Relaxed structures: amorphous Si58La36Zn6 oxide

A learned potential made each cell by melting and quenching, and DFT then relaxed it at 0 K.

A cell of the glass, with its volume free (La12O62Si21Zn2), relaxed in r2SCAN+rVV10:
97
Lattice="11.0072 0 0 0 11.0072 0 0 0 11.0072" pbc="T T T"
O 2.145 2.11 0.026
O 4.47 0.804 0.266
Zn 8.732 2.171 0.287
Si 6.096 3.743 0.3
O 7.728 3.895 0.317
La 6.119 10.304 0.262
O 10.557 1.532 0.538
O 5.407 5.159 0.598
O 4.041 9.022 0.733
O 1.471 8.225 0.775
Si 3.055 1.086 0.88
O 9.807 7.553 1.031
Si 8.277 8.077 1.208
O 2.109 10.762 1.223
Si 2.609 9.244 1.4
O 8.211 9.665 1.381
O 7.637 1.188 1.503
O 5.665 2.928 1.694
O 10.282 5.025 2.033
O 4.427 6.844 2.289
O 3.144 1.809 2.358
La 3.83 4.615 2.429
Si 6.501 1.756 2.487
O 7.723 7.268 2.548
La 9.873 0.078 2.627
O 5.555 0.435 2.72
O 1.177 3.321 2.723
La 0.137 7.084 3.03
O 2.687 8.727 2.973
O 9.698 2.535 3.087
Si 10.655 3.856 3.079
Si 4.097 7.897 3.432
Si 2.007 2.128 3.491
O 0.037 9.357 3.478
O 2.156 5.784 3.604
O 5.199 9.069 3.584
O 6.961 2.32 3.914
O 1.024 1.002 4.05
Si 5.062 10.629 4.045
Si 7.942 7.568 4.13
O 7.89 9.175 4.264
O 2.988 2.955 4.525
O 10.582 4.461 4.598
O 5.204 4.85 4.608
O 3.643 11.001 4.635
O 9.358 7.003 4.657
O 3.733 7.32 4.915
O 8.919 0.272 5.054
Si 2.479 6.264 5.126
O 6.801 6.94 5.092
La 1.643 9.909 5.093
Zn 5.745 2.975 5.152
O 6.171 10.97 5.197
La 9.05 2.595 5.361
Si 7.688 10.292 5.427
O 1.172 7.113 5.605
Si 6.232 5.531 5.686
O 7.422 4.358 5.85
Si 3.123 3.404 6.1
O 2.821 5.021 6.129
O 4.562 2.857 6.628
La 10.27 5.99 6.592
O 1.911 2.644 6.877
O 3.264 9.302 6.913
O 7.366 9.635 6.862
O 7.577 1.584 7.185
O 10.407 3.603 7.182
O 5.907 5.861 7.255
O 9.757 8.227 7.623
O 0.857 9.915 7.624
La 5.113 10.798 7.684
Si 0.774 3.187 7.898
La 7.296 7.732 8.198
Si 2.407 9.616 8.235
La 7.1 3.81 8.277
Si 10.394 9.539 8.294
O 9.484 10.867 8.287
Si 8.211 0.869 8.525
O 1.437 4.577 8.548
O 8.582 5.677 8.609
O 3.143 10.835 8.938
O 0.526 2.072 9.039
O 5.48 8.725 9.193
O 7.002 0.072 9.265
O 2.194 8.304 9.265
O 8.645 2.168 9.386
O 5.657 3.156 9.895
O 10.778 9.127 9.858
O 0.474 6.488 10.031
Si 1.406 5.091 10.095
Si 0.908 8.059 10.259
Si 0.603 2.325 10.642
La 4.546 7.058 10.629
O 0.368 3.991 10.768
O 2.721 5.427 10.906
La 9.253 5.558 10.915
O 7.411 7.54 10.925

A cell of the glass, with its volume free (La12O62Si21Zn2), relaxed in r2SCAN+rVV10:
97
Lattice="11.0293 0 0 0 11.0293 0 0 0 11.0293" pbc="T T T"
O 0.913 3.178 0.051
O 4.867 9.363 0.298
O 2.917 10.918 0.348
O 5.436 0.901 0.392
O 3.937 6.872 0.602
Si 0.484 4.595 0.678
O 9.324 8.449 0.726
O 8.293 1.797 0.936
La 8.322 4.099 0.855
O 1.968 5.284 0.89
La 6.279 7.702 0.887
Si 4.411 10.755 0.878
Si 5.244 2.394 1.125
La 1.582 1.421 1.412
O 3.723 2.534 1.573
O 6.29 5.368 1.591
O 0.469 7.428 1.948
O 10.812 4.263 2.139
Si 10.121 8.18 2.134
O 6.224 2.433 2.393
O 4.428 10.928 2.528
O 7.265 9.348 2.687
La 8.275 0.668 2.838
O 10.446 1.763 2.903
La 2.457 6.67 2.868
O 10.452 9.673 2.889
Si 6.479 5.354 3.177
O 9.06 7.491 3.185
O 3.861 8.423 3.222
O 1.961 10.339 3.187
Si 11.014 3.191 3.419
O 7.877 4.622 3.483
Si 3.562 9.933 3.528
O 6.591 6.943 3.659
O 1.572 3.027 3.755
Si 7.66 8.23 3.792
O 5.122 4.761 3.993
Si 0.655 9.725 3.974
La 4.955 1.896 4.243
O 1.128 8.256 4.52
O 7.031 1.25 4.746
O 10.342 3.872 4.717
O 3.884 10.682 4.922
O 1.891 6.002 4.986
O 7.828 8.676 5.303
O 0.298 10.645 5.262
La 8.653 5.31 5.645
Si 5.168 4.785 5.671
Si 1.14 7.242 5.932
La 1.246 4.048 6.049
O 6.603 4.272 6.048
O 4.057 3.613 6.149
O 4.631 6.196 6.135
O 4.52 8.82 6.235
Zn 7.824 1.606 6.424
O 11.017 6.152 6.515
O 4.284 1.131 6.587
Si 3.927 10.422 6.669
O 0.314 8.524 6.829
Si 0.701 10.095 6.766
O 8.89 3.098 6.925
O 2.444 7.37 7.002
Si 4.077 7.433 7.003
O 2.301 10.295 7.024
Si 3.872 2.454 7.385
O 7.256 6.827 7.445
La 6.91 9.108 7.473
O 7.613 0.292 7.748
O 2.336 2.597 7.763
O 10.902 10.948 7.861
O 4.629 10.303 8.168
O 11.009 3.829 8.266
Si 9.392 3.662 8.354
O 8.87 5.241 8.379
O 4.643 7.503 8.497
O 4.86 2.681 8.643
O 6.23 4.809 8.801
Si 7.399 5.956 8.777
La 10.925 6.861 8.919
O 9.156 8.324 8.992
Zn 1.058 2.541 9.24
Si 0.077 10.635 9.472
O 8.755 2.968 9.644
Si 5.166 3.961 9.606
La 3.182 8.989 9.639
O 0.793 9.203 9.647
O 2.091 6.682 9.721
La 7.453 0.984 9.895
O 3.79 4.663 10.026
O 0.851 0.847 10.106
O 9.633 10.598 10.221
O 7.479 6.454 10.302
Si 8.856 9.133 10.335
O 7.304 9.545 10.376
Si 3.011 5.899 10.765
O 5.892 3.298 10.92
O 10.393 5.374 10.882
